Relaxed structures from a DFT study of these cases:
- a Si dangling bond (backed by two Si and one O) with added F near the interface of La-doped HfO2/SiO2 on Si(001)
- a Si dangling bond (backed by two Si and one O) near the interface of La-doped HfO2/SiO2 on Si(001)

They can include metastable forms and reference structures, such as a clean host or a free molecule. Learned potentials proposed many of the starting structures, and made any amorphous part.

A periodic cell (FH4Hf29La4O128Si122, charge +1), relaxed in r2SCAN:
288
Lattice="10.8885 0 0 0 10.8885 0 -0.2157 0.2866 38.3443" pbc="T T T"
Si 7.317 1.524 0.111
Si 6.389 6.632 0.28
Si 3.534 9.502 0.257
Si 9.219 4.002 0.434
Si 1.622 7.034 0.425
Si 4.257 4.379 0.477
Si 9.914 10.072 0.462
Si 0.644 0.996 0.559
Si 5.49 2.651 1.45
Si 5.291 8.35 1.494
Si 10.855 8.25 1.605
Si 2.455 0.065 1.724
Si 7.977 5.546 1.661
Si 8.219 0.121 1.768
Si 10.723 2.81 1.788
Si 2.752 5.554 1.835
Si 3.983 1.446 2.882
Si 9.409 6.934 2.926
Si 6.701 9.625 2.928
Si 6.684 4.088 2.986
Si 1.285 4.172 3.046
Si 4.059 7.011 3.084
Si 1.229 9.559 3.134
Si 9.412 1.512 3.215
Si 5.299 0.08 4.286
Si 10.782 5.596 4.309
Si 8.062 8.266 4.331
Si 2.662 2.786 4.356
Si 5.372 5.524 4.361
Si 10.787 0.08 4.463
Si 8.009 2.854 4.471
Si 2.639 8.26 4.471
Si 6.601 1.446 5.708
Si 3.98 4.179 5.723
Si 9.412 4.289 5.688
Si 6.74 6.887 5.727
Si 1.292 1.437 5.774
Si 1.25 6.879 5.767
Si 4.002 9.646 5.769
Si 9.412 9.603 5.76
Si 7.961 0.055 7.029
Si 10.788 2.932 6.987
Si 5.307 2.814 7.114
Si 2.616 5.496 7.112
Si 8.088 5.568 7.135
Si 5.367 8.242 7.095
Si 10.786 8.246 7.137
Si 2.654 0.089 7.169
Si 9.131 1.731 8.143
Si 4.003 1.444 8.521
Si 1.264 4.14 8.491
Si 6.699 4.177 8.458
Si 4.039 6.829 8.456
Si 9.464 6.886 8.512
Si 1.4 9.47 8.51
Si 6.717 9.592 8.494
F 10.357 0.821 9.013
Si 8.094 8.233 9.85
Si 5.386 0.077 9.852
Si 2.611 2.762 9.867
Si 7.998 2.807 9.866
Si -0.052 5.521 9.851
Si 5.369 5.5 9.862
Si 2.732 8.123 9.895
Si 0.269 10.659 10.164
Si 9.492 4.098 11.139
Si 4.001 4.105 11.206
Si 6.762 6.848 11.224
Si 4.073 9.574 11.194
Si 6.698 1.402 11.296
Si 1.332 6.797 11.277
Si 9.44 9.563 11.254
Si 1.392 1.418 11.386
Si 8.121 5.393 12.507
Si 10.786 2.806 12.619
Si 2.689 5.387 12.65
Si -0.047 8.218 12.559
Si 5.427 8.251 12.572
Si 2.796 10.904 12.644
Si 8.15 10.973 12.634
Si 5.27 2.755 12.661
Si 9.501 6.764 13.802
Si 6.711 4.12 13.927
Si 4.071 6.851 13.881
Si 1.323 9.603 13.898
Si 9.451 1.488 14.036
Si 6.799 9.589 13.98
Si 1.317 4.022 14.09
Si 3.955 1.395 14.171
Si 0.332 0.431 15.13
Si 7.965 7.886 15.132
Si 0.253 5.802 15.18
Si 5.649 5.761 15.229
Si 2.506 8.017 15.152
Si 5.666 0.271 15.343
Si 7.798 2.605 15.365
Si 2.002 2.14 15.462
O 1.38 6.917 15.586
O 6.806 6.858 15.672
O 6.753 1.412 15.805
O 8.91 8.344 16.379
H 5.043 5.19 16.456
O 3.208 8.561 16.512
H -0.086 10.817 16.454
O 10.504 5.396 16.608
O 8.24 3.419 16.702
O 5.096 10.425 16.678
O 2.033 2.342 17.115
Si 3.822 9.752 17.411
O 2.679 10.832 17.675
Si 8.923 8.295 17.99
Si 8.148 3.95 18.238
Si 10.537 5.604 18.198
Si 1.932 1.227 18.342
O 7.25 5.293 18.371
O 7.434 7.954 18.498
O 9.444 9.727 18.468
O 0.386 0.787 18.619
O 9.897 7.083 18.581
O 9.634 4.381 18.741
O 1.129 5.575 18.831
O 4.327 9.132 18.807
O 7.516 2.772 19.113
O 5.201 6.681 19.111
Si 6.823 6.615 19.219
Si 10.329 10.658 19.47
O 2.603 1.658 19.735
Si 4.288 7.829 19.797
O 5.749 0.947 19.912
Si 2.068 5.752 20.144
O 2.818 7.196 20.067
O 3.23 4.634 20.18
O 0.361 9.541 20.247
Si 6.581 2.253 20.324
O 9.404 0.564 20.488
O 5.605 3.53 20.716
O 7.312 6.666 20.751
O 2.913 9.848 20.89
O 5.136 8.447 21.053
Hf 4.781 10.583 21.112
O 0.594 3.084 21.246
Si 4.291 4.265 21.354
O 1.068 5.641 21.44
La 9.947 7.391 21.51
Si 1.442 9.754 21.49
O 9.492 4.984 21.56
Hf 2.123 1.937 21.688
O 7.483 2.074 21.663
O 8.487 9.174 21.652
Si 0.037 4.387 21.979
O 4.955 5.538 22.101
O 1.1 0.28 22.224
Hf 8.397 0.263 22.172
O 3.943 0.936 22.345
Hf 6.813 8.283 22.346
O 3.465 3.4 22.434
O 1.104 8.517 22.427
O 6.337 10.396 22.412
La 7.358 4.566 22.544
O 7.861 6.794 23.157
O 9.664 0.537 23.603
O -0.034 4.112 23.559
O 2.674 6.794 23.671
O 10.239 7.417 23.779
O 5.312 8.121 23.841
O 1.958 1.974 23.931
Hf 4.513 6.356 23.932
O 5.797 2.6 24.083
Hf 4.01 1.784 24.218
O 7.59 9.111 24.346
Hf 1.186 7.842 24.436
O 6.237 5.179 24.497
Hf 0.503 0.795 24.606
O 1.379 9.884 24.941
Hf 8.66 7.476 24.99
O 4.179 10.822 25.004
Hf 5.877 9.738 25.251
O 0.831 6.003 25.426
Hf 10.72 4.279 25.529
O 9.015 5.482 25.581
O 10.379 2.156 25.758
Hf 5.983 3.694 25.806
O 4.191 5.829 25.863
O 4.2 2.689 26.176
O 2.267 7.908 26.3
O 9.855 8.466 26.266
O 7.701 3.009 26.428
O 4.816 8.681 26.565
Hf 2.78 9.861 26.556
O 6.666 10.919 26.633
O 1.88 0.873 26.67
O 1.538 3.966 26.817
Hf 2.328 5.911 26.79
O 7.43 7.393 26.824
O 6.311 5.046 27.384
Hf 5.395 6.869 27.355
Hf 9.153 1.986 27.451
O 9.884 4.096 27.537
Hf 8.3 5.446 27.54
O 9.672 10.913 27.74
Hf 3.154 1.995 27.804
O 4.048 10.905 27.935
Hf 8.996 8.791 28.006
O 3.794 5.959 28.295
O 1.073 6.129 28.398
O 1.708 9.566 28.4
Hf 6.132 0.361 28.515
O 9.232 6.805 28.698
O -0.156 2.141 28.817
Hf 0.662 4.059 28.817
O 7.598 1.784 28.945
O 5.021 2.141 29.037
O 7.395 9.618 29.015
O 2.507 3.394 29.159
Hf 0.335 11.056 29.162
O 5.766 7.242 29.294
O 8.037 4.639 29.428
O 10.335 9.164 29.494
O 2.25 0.929 29.56
Hf 1.137 7.733 29.69
O 3.197 8.025 29.808
Hf 3.236 10.045 29.953
Hf 6.687 3.304 30.124
O 5.239 10.234 30.135
Hf 4.12 6.183 30.241
O 5.093 4.445 30.525
Hf 6.451 8.648 30.621
O -0.067 4.652 30.66
O 2.16 5.808 30.837
Hf 9.07 5.908 30.8
O 8.091 7.636 30.888
O 10.71 7.156 31.024
La 3.575 2.359 31.133
O -0.098 0.538 31.173
O 1.482 9.262 31.179
O 6.096 2.022 31.646
O 1.175 2.919 31.741
O 5.096 7.458 31.741
O 7.84 4.289 31.841
Si 1.329 4.699 31.799
O 3.341 10.898 31.849
La 9.752 8.978 31.98
Si 0.045 1.807 32.175
O 9.436 2.361 32.293
O 7.225 9.615 32.446
O 2.935 4.326 32.539
O 9.239 6.565 32.922
Hf 2.272 9.707 33.038
Si 8.47 3.408 33.053
O 0.651 5.251 33.154
Si 6.019 1.986 33.269
Si 4.614 7.457 33.304
O 3.079 7.943 33.35
O 4.815 3.059 33.618
O 0.523 1.353 33.685
O 4.788 5.887 33.745
O 5.748 0.483 33.805
Si 3.971 4.474 33.77
O 7.376 2.568 33.902
Si 10.127 5.629 33.856
O 0.288 9.742 33.869
Si 6.452 9.883 33.852
O 9.31 4.248 34.131
O 5.479 8.588 34.094
O 3.051 10.681 34.601
Si 0.04 11.102 34.76
O 3.247 4.473 35.191
O 7.383 9.906 35.197
O 9.42 0.56 35.253
O 10.485 6.223 35.315
Si 2.61 0.424 35.986
O 2.741 2.041 36.025
O 0.99 11.021 36.076
Si 8.228 10.843 36.202
Si 2.474 3.602 36.287
O 0.921 4.078 36.292
Si 0.076 5.428 36.627
O 7.236 1.005 37.001
O 3.468 10.662 37.223
O 9.009 9.979 37.346
H 6.807 7.446 37.391
O 9.675 5.013 37.499
O 0.955 6.482 37.467
H 0.782 1.853 37.598
O 3.094 3.97 37.72
O 7.987 3.151 38.19
O 5.059 5.78 38.167
O 2.405 8.489 38.21

A periodic cell (FH4Hf29La4O128Si122, net moment 1 μB), relaxed in r2SCAN:
288
Lattice="10.8885 0 0 0 10.8885 0 -0.2157 0.2866 38.3443" pbc="T T T"
Si 7.34 1.508 0.115
Si 6.41 6.611 0.301
Si 3.551 9.49 0.264
Si 9.242 3.978 0.44
Si 1.637 7.029 0.43
Si 4.279 4.365 0.495
Si 9.932 10.053 0.477
Si 0.669 0.978 0.578
Si 5.524 2.641 1.476
Si 5.304 8.334 1.506
Si 10.865 8.224 1.626
Si 2.487 0.056 1.738
Si 7.998 5.513 1.678
Si 8.229 0.101 1.777
Si 10.747 2.796 1.802
Si 2.762 5.547 1.842
Si 4.024 1.43 2.896
Si 9.43 6.89 2.949
Si 6.714 9.603 2.937
Si 6.718 4.066 3.022
Si 1.309 4.161 3.058
Si 4.07 6.997 3.095
Si 1.245 9.551 3.134
Si 9.426 1.498 3.219
Si 5.336 0.068 4.317
Si 8.075 8.237 4.332
Si 2.7 2.778 4.355
Si 5.391 5.513 4.384
Si 10.794 5.549 4.356
Si 10.803 0.066 4.474
Si 8.04 2.826 4.522
Si 2.648 8.252 4.489
Si 4.001 4.172 5.736
Si 6.758 6.869 5.743
Si 6.631 1.423 5.763
Si 1.334 1.459 5.766
Si 9.449 4.232 5.771
Si 1.26 6.866 5.782
Si 4.026 9.633 5.781
Si 9.386 9.581 5.756
Si 5.328 2.815 7.139
Si 10.835 2.896 7.103
Si 2.644 5.509 7.124
Si 5.377 8.226 7.112
Si 10.798 8.242 7.142
Si 7.975 10.94 7.107
Si 2.673 0.078 7.169
Si 8.097 5.545 7.166
F 10.667 0.216 7.322
Si 9.583 1.291 8.338
Si 4.005 1.446 8.524
Si 6.76 4.117 8.491
Si 1.3 4.179 8.504
Si 4.031 6.849 8.469
Si 9.468 6.891 8.519
Si 1.305 9.578 8.544
Si 6.701 9.583 8.503
Si 8.127 2.685 9.804
Si 5.389 0.09 9.869
Si 2.613 2.781 9.877
Si -0.055 5.528 9.87
Si 5.389 5.491 9.855
Si 2.683 8.184 9.877
Si 8.098 8.254 9.866
Si -0.035 0.083 9.965
Si 9.463 4.094 11.124
Si 4.005 4.121 11.2
Si 6.751 6.866 11.213
Si 4.042 9.6 11.186
Si 9.446 9.625 11.229
Si 6.726 1.437 11.277
Si 1.297 1.452 11.321
Si 1.325 6.83 11.27
Si 8.11 5.412 12.496
Si -0.067 8.262 12.535
Si 10.772 2.852 12.627
Si 2.68 5.407 12.643
Si 5.404 8.273 12.565
Si 2.727 10.944 12.59
Si 8.122 10.972 12.638
Si 5.27 2.771 12.651
Si 9.49 6.798 13.776
Si 6.704 4.139 13.913
Si 4.061 6.865 13.875
Si 1.305 9.629 13.884
Si 9.434 1.501 14.02
Si 6.771 9.601 13.986
Si 3.921 1.411 14.125
Si 1.306 4.054 14.092
Si 0.316 0.456 15.126
Si 7.948 7.896 15.123
Si 2.493 8.041 15.143
Si 0.237 5.841 15.164
Si 5.641 5.774 15.222
Si 5.628 0.292 15.325
Si 7.779 2.614 15.348
Si 1.99 2.162 15.45
O 1.357 6.957 15.598
O 6.803 6.861 15.686
O 6.712 1.438 15.793
O 8.892 8.354 16.382
H 5.037 5.201 16.451
O 3.205 8.569 16.516
H -0.092 10.848 16.457
O 10.476 5.43 16.596
O 8.224 3.416 16.703
O 5.053 10.483 16.688
O 2.035 2.344 17.119
Si 3.799 9.77 17.406
O 2.63 10.813 17.712
Si 8.911 8.309 17.984
Si 8.142 3.957 18.225
Si 10.521 5.623 18.18
Si 1.913 1.238 18.338
O 7.24 5.299 18.377
O 7.426 7.969 18.514
O 9.43 9.739 18.475
O 0.364 0.821 18.646
O 9.884 7.1 18.592
O 9.624 4.399 18.736
O 1.114 5.59 18.817
O 4.321 9.157 18.812
O 7.517 2.788 19.124
O 5.19 6.691 19.104
Si 6.812 6.623 19.212
Si 10.308 10.676 19.47
O 2.593 1.666 19.737
Si 4.277 7.84 19.78
O 5.739 0.957 19.909
Si 2.055 5.766 20.123
O 2.805 7.21 20.054
O 3.216 4.646 20.165
Si 6.57 2.264 20.317
O 0.336 9.563 20.265
O 9.374 0.573 20.492
O 5.59 3.542 20.707
O 7.29 6.669 20.753
O 2.886 9.867 20.901
O 5.113 8.451 21.05
Hf 4.761 10.585 21.092
O 0.587 3.092 21.25
Si 4.273 4.276 21.338
O 1.061 5.654 21.427
La 9.935 7.401 21.488
Si 1.418 9.77 21.502
O 9.487 4.993 21.574
Hf 2.119 1.944 21.678
O 7.459 2.083 21.666
O 8.47 9.176 21.655
Si 0.039 4.401 21.977
O 4.931 5.549 22.09
O 1.083 0.294 22.25
Hf 8.368 0.268 22.168
O 3.936 0.94 22.341
Hf 6.793 8.283 22.335
O 3.453 3.408 22.42
O 1.084 8.531 22.437
O 6.315 10.394 22.403
La 7.339 4.578 22.516
O 7.836 6.794 23.157
O 9.638 0.541 23.598
O -0.011 4.13 23.559
O 2.652 6.801 23.687
O 10.223 7.404 23.767
O 5.299 8.12 23.84
O 1.958 1.982 23.939
Hf 4.494 6.358 23.926
O 5.794 2.582 24.08
Hf 4.003 1.775 24.214
O 7.579 9.11 24.344
Hf 1.16 7.851 24.444
O 6.214 5.166 24.481
Hf 0.489 0.795 24.574
O 1.363 9.895 24.948
Hf 8.649 7.469 24.979
O 4.169 10.817 25.008
Hf 5.871 9.732 25.25
O 0.808 6.018 25.444
Hf 10.717 4.282 25.526
O 9.002 5.474 25.576
O 10.383 2.156 25.747
Hf 5.989 3.681 25.794
O 4.183 5.84 25.861
O 4.204 2.685 26.177
O 2.257 7.917 26.302
O 9.858 8.458 26.251
O 7.703 2.988 26.418
O 4.816 8.674 26.566
Hf 2.779 9.865 26.558
O 6.665 10.909 26.633
O 1.885 0.87 26.698
O 1.535 3.976 26.809
Hf 2.323 5.92 26.787
O 7.431 7.391 26.821
Hf 9.16 1.98 27.442
O 6.315 5.04 27.368
Hf 5.396 6.862 27.35
O 9.883 4.092 27.535
Hf 8.302 5.447 27.54
O 9.681 10.907 27.73
Hf 3.172 1.986 27.812
O 4.06 10.896 27.939
Hf 9.007 8.787 27.997
O 3.796 5.955 28.293
O 1.079 6.128 28.403
O 1.72 9.56 28.406
Hf 6.143 0.351 28.517
O 9.239 6.805 28.691
O -0.148 2.137 28.808
Hf 0.67 4.054 28.809
O 7.609 1.778 28.942
O 5.034 2.131 29.041
O 7.408 9.609 29.014
O 2.513 3.388 29.155
Hf 0.348 11.053 29.151
O 5.775 7.232 29.289
O 8.036 4.64 29.428
O 10.346 9.159 29.486
O 2.262 0.923 29.567
Hf 1.146 7.731 29.695
O 3.208 8.017 29.811
Hf 3.246 10.037 29.96
Hf 6.697 3.294 30.127
O 5.251 10.222 30.136
Hf 4.128 6.174 30.239
O 5.102 4.435 30.522
Hf 6.462 8.636 30.621
O -0.058 4.644 30.654
O 2.172 5.795 30.838
Hf 9.08 5.897 30.806
O 8.102 7.624 30.888
O -0.171 7.149 31.023
La 3.584 2.349 31.141
O -0.092 0.529 31.159
O 1.493 9.254 31.182
O 6.106 2.01 31.645
O 1.181 2.907 31.734
O 5.109 7.445 31.738
O 7.852 4.274 31.839
Si 1.339 4.686 31.798
O 3.352 10.889 31.852
La 9.764 8.972 31.983
Si 0.053 1.792 32.168
O 9.444 2.346 32.287
O 7.239 9.601 32.443
O 2.943 4.309 32.54
O 9.25 6.546 32.922
Hf 2.287 9.697 33.049
Si 8.482 3.392 33.053
O 0.66 5.239 33.149
Si 6.029 1.971 33.27
Si 4.627 7.442 33.303
O 3.094 7.93 33.347
O 4.823 3.043 33.612
O 0.535 1.332 33.672
O 4.799 5.87 33.735
O 5.763 0.466 33.801
Si 3.979 4.458 33.774
O 7.385 2.556 33.899
Si 10.14 5.614 33.862
O 0.301 9.727 33.863
Si 6.471 9.868 33.856
O 9.325 4.23 34.127
O 5.496 8.572 34.089
O 3.063 10.67 34.602
Si 0.051 11.089 34.759
O 9.429 0.545 35.237
O 3.262 4.461 35.194
O 7.405 9.889 35.194
O 10.5 6.205 35.317
Si 2.625 0.413 35.993
O 2.752 2.03 36.009
O 1.003 11.008 36.067
Si 8.248 10.828 36.209
Si 2.494 3.589 36.3
O 0.944 4.072 36.298
Si 0.094 5.419 36.64
O 7.25 0.988 36.994
O 3.483 10.649 37.219
O 9.042 9.971 37.342
H 6.829 7.421 37.41
O 9.691 5.001 37.501
O 0.975 6.481 37.46
H 0.797 1.826 37.608
O 3.132 3.943 37.723
O 8.031 3.117 38.174
O 5.077 5.764 38.174
O 2.407 8.49 38.202

A periodic cell (FH4Hf29La4O128Si122, net moment 1 μB), relaxed in r2SCAN:
288
Lattice="10.8885 0 0 0 10.8885 0 -0.2157 0.2866 38.3443" pbc="T T T"
Si 7.332 1.521 0.116
Si 6.4 6.623 0.289
Si 3.544 9.498 0.268
Si 9.23 3.991 0.442
Si 1.635 7.035 0.431
Si 4.275 4.373 0.484
Si 9.927 10.068 0.467
Si 0.656 0.991 0.568
Si 5.509 2.647 1.458
Si 5.303 8.343 1.501
Si 10.866 8.245 1.611
Si 2.466 0.062 1.732
Si 7.986 5.533 1.669
Si 8.23 0.114 1.77
Si 10.737 2.805 1.797
Si 2.765 5.548 1.834
Si 3.998 1.443 2.879
Si 9.419 6.926 2.927
Si 6.71 9.621 2.933
Si 6.7 4.079 3.004
Si 1.299 4.17 3.051
Si 4.07 7.002 3.091
Si 1.239 9.555 3.142
Si 9.423 1.505 3.222
Si 5.311 0.082 4.286
Si 10.789 5.59 4.312
Si 8.073 8.258 4.33
Si 2.683 2.781 4.351
Si 5.385 5.519 4.374
Si 10.8 0.075 4.476
Si 8.025 2.843 4.489
Si 2.65 8.254 4.477
Si 6.624 1.428 5.725
Si 3.994 4.167 5.734
Si 9.436 4.271 5.702
Si 6.758 6.881 5.74
Si 1.325 1.437 5.771
Si 1.26 6.872 5.771
Si 4.017 9.642 5.769
Si 9.418 9.588 5.766
Si 10.818 2.906 6.983
Si 7.985 10.929 7.037
Si 5.33 2.808 7.123
Si 2.624 5.49 7.115
Si 8.098 5.546 7.145
Si 5.377 8.242 7.098
Si 10.795 8.239 7.138
Si 2.67 0.084 7.166
Si 9.031 1.836 8.053
Si 4.009 1.447 8.523
Si 1.27 4.132 8.486
Si 6.702 4.175 8.481
Si 4.024 6.849 8.453
Si 9.465 6.884 8.513
Si 1.377 9.5 8.508
Si 6.726 9.592 8.494
F 10.335 0.936 9.083
Si -0.056 5.512 9.849
Si 5.396 0.084 9.858
Si 2.616 2.764 9.869
Si 7.986 2.804 9.883
Si 5.355 5.519 9.858
Si 2.71 8.148 9.885
Si 8.096 8.235 9.851
Si 0.225 10.727 10.123
Si 9.48 4.097 11.144
Si 3.998 4.115 11.205
Si 6.757 6.855 11.222
Si 4.069 9.581 11.19
Si 9.442 9.577 11.242
Si 6.698 1.415 11.314
Si 1.327 6.804 11.269
Si 1.397 1.42 11.389
Si 8.12 5.404 12.503
Si -0.049 8.231 12.546
Si 10.786 2.81 12.614
Si 2.682 5.392 12.646
Si 5.421 8.257 12.567
Si 2.8 10.911 12.643
Si 8.144 10.969 12.632
Si 5.261 2.763 12.662
Si 9.493 6.787 13.794
Si 6.708 4.129 13.92
Si 4.064 6.857 13.878
Si 1.323 9.61 13.894
Si 9.446 1.489 14.027
Si 6.784 9.597 13.98
Si 1.305 4.033 14.088
Si 3.945 1.414 14.17
Si 0.329 0.441 15.125
Si 7.952 7.895 15.125
Si 0.243 5.819 15.168
Si 5.645 5.768 15.222
Si 2.5 8.022 15.15
Si 5.655 0.287 15.339
Si 7.793 2.609 15.351
Si 1.994 2.152 15.457
O 1.372 6.925 15.602
O 6.804 6.861 15.685
O 6.748 1.421 15.814
O 8.893 8.355 16.385
H 5.04 5.198 16.452
O 3.206 8.559 16.522
H -0.082 10.828 16.454
O 10.483 5.413 16.602
O 8.239 3.417 16.702
O 5.08 10.451 16.688
O 2.029 2.343 17.124
Si 3.813 9.759 17.406
O 2.657 10.819 17.702
Si 8.912 8.303 17.987
Si 8.147 3.953 18.226
Si 10.525 5.616 18.185
Si 1.923 1.23 18.339
O 7.243 5.293 18.377
O 7.428 7.962 18.517
O 9.432 9.732 18.48
O 0.376 0.801 18.643
O 9.887 7.093 18.59
O 9.627 4.394 18.744
O 1.118 5.585 18.823
O 4.325 9.148 18.816
O 7.518 2.781 19.119
O 5.193 6.683 19.11
Si 6.816 6.616 19.215
Si 10.316 10.666 19.473
O 2.598 1.66 19.739
Si 4.281 7.833 19.786
O 5.741 0.954 19.909
Si 2.058 5.759 20.129
O 2.81 7.203 20.061
O 3.219 4.639 20.169
Si 6.574 2.26 20.317
O 0.341 9.55 20.265
O 9.386 0.569 20.494
O 5.595 3.538 20.709
O 7.295 6.663 20.755
O 2.892 9.86 20.899
O 5.118 8.446 21.054
Hf 4.766 10.581 21.092
O 0.589 3.086 21.252
Si 4.278 4.27 21.343
O 1.063 5.647 21.432
La 9.938 7.396 21.493
Si 1.424 9.761 21.502
O 9.489 4.988 21.576
Hf 2.12 1.937 21.68
O 7.466 2.079 21.664
O 8.476 9.173 21.656
Si 0.04 4.394 21.98
O 4.935 5.542 22.095
O 1.087 0.286 22.246
Hf 8.376 0.265 22.169
O 3.939 0.934 22.342
Hf 6.798 8.282 22.338
O 3.456 3.4 22.423
O 1.092 8.523 22.437
O 6.321 10.392 22.4
La 7.343 4.574 22.522
O 7.84 6.793 23.159
O 9.644 0.54 23.601
O -0.012 4.123 23.562
O 2.656 6.794 23.688
O 10.225 7.408 23.771
O 5.301 8.118 23.842
O 1.959 1.977 23.938
Hf 4.499 6.355 23.928
O 5.794 2.586 24.08
Hf 4.005 1.775 24.213
O 7.58 9.11 24.346
Hf 1.165 7.846 24.444
O 6.219 5.168 24.486
Hf 0.493 0.794 24.584
O 1.365 9.89 24.948
Hf 8.65 7.471 24.982
O 4.171 10.816 25.007
Hf 5.87 9.731 25.253
O 0.81 6.015 25.443
Hf 10.716 4.28 25.528
O 9.003 5.475 25.578
O 10.38 2.155 25.75
Hf 5.985 3.683 25.797
O 4.184 5.835 25.863
O 4.202 2.684 26.176
O 2.259 7.913 26.303
O 9.855 8.46 26.256
O 7.7 2.991 26.418
O 4.813 8.674 26.568
Hf 2.777 9.863 26.559
O 6.664 10.91 26.635
O 1.881 0.87 26.688
O 1.534 3.972 26.811
Hf 2.323 5.917 26.789
O 7.428 7.391 26.822
Hf 9.156 1.981 27.444
O 6.313 5.04 27.373
Hf 5.394 6.862 27.354
O 9.88 4.093 27.536
Hf 8.3 5.448 27.541
O 9.676 10.908 27.734
Hf 3.165 1.988 27.809
O 4.054 10.899 27.937
Hf 9.002 8.789 28.001
O 3.793 5.955 28.295
O 1.074 6.128 28.401
O 1.713 9.562 28.405
Hf 6.137 0.354 28.517
O 9.234 6.807 28.694
O -0.152 2.138 28.81
Hf 0.665 4.055 28.811
O 7.603 1.78 28.942
O 5.027 2.134 29.039
O 7.402 9.612 29.015
O 2.509 3.39 29.156
Hf 0.342 11.054 29.155
O 5.77 7.234 29.292
O 8.035 4.64 29.428
O 10.34 9.161 29.49
O 2.256 0.925 29.564
Hf 1.142 7.731 29.696
O 3.204 8.02 29.807
Hf 3.239 10.04 29.96
Hf 6.692 3.298 30.125
O 5.244 10.226 30.136
Hf 4.123 6.178 30.242
O 5.098 4.44 30.52
Hf 6.456 8.641 30.623
O -0.063 4.647 30.654
O 2.162 5.807 30.835
Hf 9.075 5.901 30.807
O 8.095 7.628 30.889
O 10.711 7.153 31.025
La 3.579 2.352 31.139
O -0.095 0.533 31.162
O 1.49 9.257 31.181
O 6.101 2.015 31.643
O 1.178 2.913 31.736
O 5.101 7.451 31.739
O 7.846 4.279 31.839
Si 1.334 4.693 31.797
O 3.345 10.895 31.852
La 9.757 8.973 31.987
Si 0.049 1.798 32.17
O 9.439 2.351 32.286
O 7.232 9.607 32.443
O 2.942 4.32 32.529
O 9.245 6.55 32.922
Si 8.477 3.397 33.052
O 0.656 5.245 33.149
Hf 2.28 9.703 33.05
Si 6.022 1.977 33.267
Si 4.62 7.449 33.304
O 3.086 7.935 33.348
O 4.816 3.05 33.608
O 0.53 1.339 33.674
O 4.794 5.876 33.736
O 5.753 0.472 33.797
Si 3.972 4.465 33.769
O 7.378 2.561 33.898
Si 10.135 5.618 33.863
O 0.294 9.734 33.863
Si 6.463 9.875 33.855
O 9.32 4.234 34.126
O 5.488 8.58 34.089
O 3.056 10.673 34.605
Si 0.044 11.095 34.76
O 9.421 0.553 35.234
O 3.244 4.466 35.182
O 7.395 9.9 35.193
O 10.493 6.213 35.316
Si 2.616 0.419 35.996
O 2.741 2.037 36.004
O 0.995 11.012 36.068
Si 8.238 10.839 36.208
Si 2.481 3.596 36.294
O 0.932 4.079 36.294
Si 0.086 5.428 36.642
O 7.245 1 36.993
O 3.475 10.66 37.223
O 9.032 9.977 37.336
H 6.821 7.436 37.4
O 9.685 5.012 37.503
O 0.968 6.49 37.46
H 0.795 1.842 37.603
O 3.123 3.958 37.712
O 8.016 3.136 38.172
O 5.071 5.774 38.159
O 2.413 8.489 38.2
